Relaxed structures from a DFT study of these cases:
- a full inhibitor layer of bis(dimethylamino)dimethylsilane (bound by SiMe2(NMe2)2 + H* → SiC4H12N* + C2H7N) on Cu2O(100) with 5.6 bridging OH per nm² (a model of copper's native oxide)
- an inhibitor layer of bis(dimethylamino)dimethylsilane (bound by SiMe2(NMe2)2 + H* → SiC4H12N* + C2H7N) on Cu2O(100) with 5.6 bridging OH per nm² (a model of copper's native oxide)

They can include metastable forms and reference structures, such as a clean host or a free molecule. Learned potentials proposed many of the starting structures, and made any amorphous part.

A slab (C4Cu64H27NO40Si), relaxed in r2SCAN+rVV10 with the first 56 atoms held:
137
Lattice="11.9648 0 0 0 11.9648 0 0 0 27.5" pbc="T T F"
H 2.984 0.804 6.008
H 8.967 0.816 6.012
H 5.975 3.802 6.002
H 11.955 3.81 6.005
H 2.991 6.791 6.003
H 8.97 6.787 6
H 5.982 9.79 6.003
H 11.963 9.783 6.015
O 5.976 2.989 6.521
O 11.957 2.994 6.521
O 2.989 5.976 6.522
O 8.971 5.975 6.521
O 5.98 8.975 6.521
O 11.962 8.967 6.53
O 2.984 11.954 6.526
O 8.966 11.963 6.525
Cu 1.565 0.014 7.71
Cu 4.402 0.014 7.711
Cu 7.549 0.019 7.711
Cu 10.384 0.017 7.71
Cu 1.411 3.013 7.706
Cu 4.558 3.011 7.706
Cu 7.394 3.013 7.707
Cu 10.54 3.014 7.707
Cu 1.57 6.001 7.706
Cu 4.406 5.999 7.708
Cu 7.552 5.999 7.706
Cu 10.388 6.001 7.708
Cu 1.416 8.988 7.714
Cu 4.563 8.997 7.706
Cu 7.397 8.995 7.708
Cu 10.542 8.988 7.713
O 5.975 0.001 8.656
O 2.984 2.989 8.651
O 8.967 2.991 8.653
O 5.98 5.982 8.652
O 11.962 5.983 8.652
O 2.992 8.972 8.655
O 8.968 8.971 8.656
O 11.957 11.963 8.655
Cu 2.983 1.487 9.713
Cu 5.978 1.505 9.71
Cu 8.969 1.488 9.714
Cu 11.959 1.503 9.708
Cu 2.985 4.491 9.708
Cu 5.98 4.481 9.716
Cu 8.97 4.493 9.71
Cu 11.96 4.482 9.714
Cu 2.989 7.469 9.715
Cu 5.978 7.486 9.708
Cu 8.969 7.469 9.718
Cu 11.961 7.485 9.71
Cu 2.986 10.476 9.71
Cu 5.977 10.463 9.717
Cu 8.969 10.476 9.71
Cu 11.958 10.46 9.715
O 8.972 0 10.791
O 6.018 2.99 10.796
O 11.938 2.986 10.791
O 3.036 5.977 10.784
O 8.962 5.98 10.79
O 0.004 8.969 10.79
O 5.926 8.97 10.788
O 2.977 11.961 10.791
Cu 1.482 2.966 11.846
Cu 1.542 5.93 11.844
Cu 10.476 5.939 11.833
Cu 7.43 8.987 11.839
Cu 10.454 8.976 11.829
Cu 7.476 0.008 11.86
Cu 10.46 0.007 11.871
Cu 4.515 2.973 11.856
Cu 7.497 3.025 11.897
Cu 10.465 3.005 11.898
Cu 4.516 5.969 11.875
Cu 7.489 5.986 11.886
Cu 1.479 8.955 11.883
Cu 4.451 8.969 11.887
Cu 1.494 11.954 11.878
Cu 4.471 11.963 11.863
O 5.975 0.005 12.92
O 2.997 2.958 12.894
O 0.028 5.866 12.87
O 8.944 9.019 12.874
O 11.958 11.95 12.94
O 8.983 3.067 12.988
O 6 5.973 12.961
O 2.961 8.96 12.966
Cu 8.972 7.455 13.836
Cu 11.919 7.47 13.751
Cu 8.945 10.579 13.845
Cu 3.005 1.401 13.87
Cu 0.035 1.541 13.907
Cu 8.964 1.468 13.889
Cu 6.001 1.573 13.876
Cu 0.04 4.326 13.873
Cu 5.994 4.395 13.897
Cu 3.047 4.521 13.855
Cu 9.1 4.636 13.946
Cu 3.029 7.366 13.875
Cu 6 7.56 13.885
Cu 5.983 10.398 13.871
Cu 11.9 10.362 13.856
Cu 2.99 10.54 13.9
O 11.803 8.876 14.93
O 8.891 0.025 15.042
O 2.974 0.001 15.08
O 0.05 2.944 15.109
O 5.975 2.976 15.081
O 3.061 5.934 15.052
O 9.068 6.091 15.071
O 5.966 8.985 15.064
H 3.901 5.934 15.529
H 3.794 0.002 15.59
H 9.677 0.013 15.601
H 0.894 2.943 15.579
H 6.795 2.973 15.591
H 9.882 6.293 15.581
H 6.787 8.989 15.573
H 0.88 6.06 16.201
Si 11.808 8.669 16.56
H 2.242 8.072 16.667
H 11.558 5.024 16.829
N 11.143 7.088 16.928
H 1.996 9.801 16.91
H 9.719 9.978 16.898
C 0.122 5.971 16.983
H 11.178 10.969 17.067
C 1.6 8.811 17.156
C 10.734 9.997 17.306
H 9.616 5.998 17.873
H 9.372 7.743 17.866
H 0.643 5.914 17.951
C 10.125 6.962 17.969
H 1.685 8.668 18.237
H 10.666 9.93 18.394
H 10.55 7.017 18.983
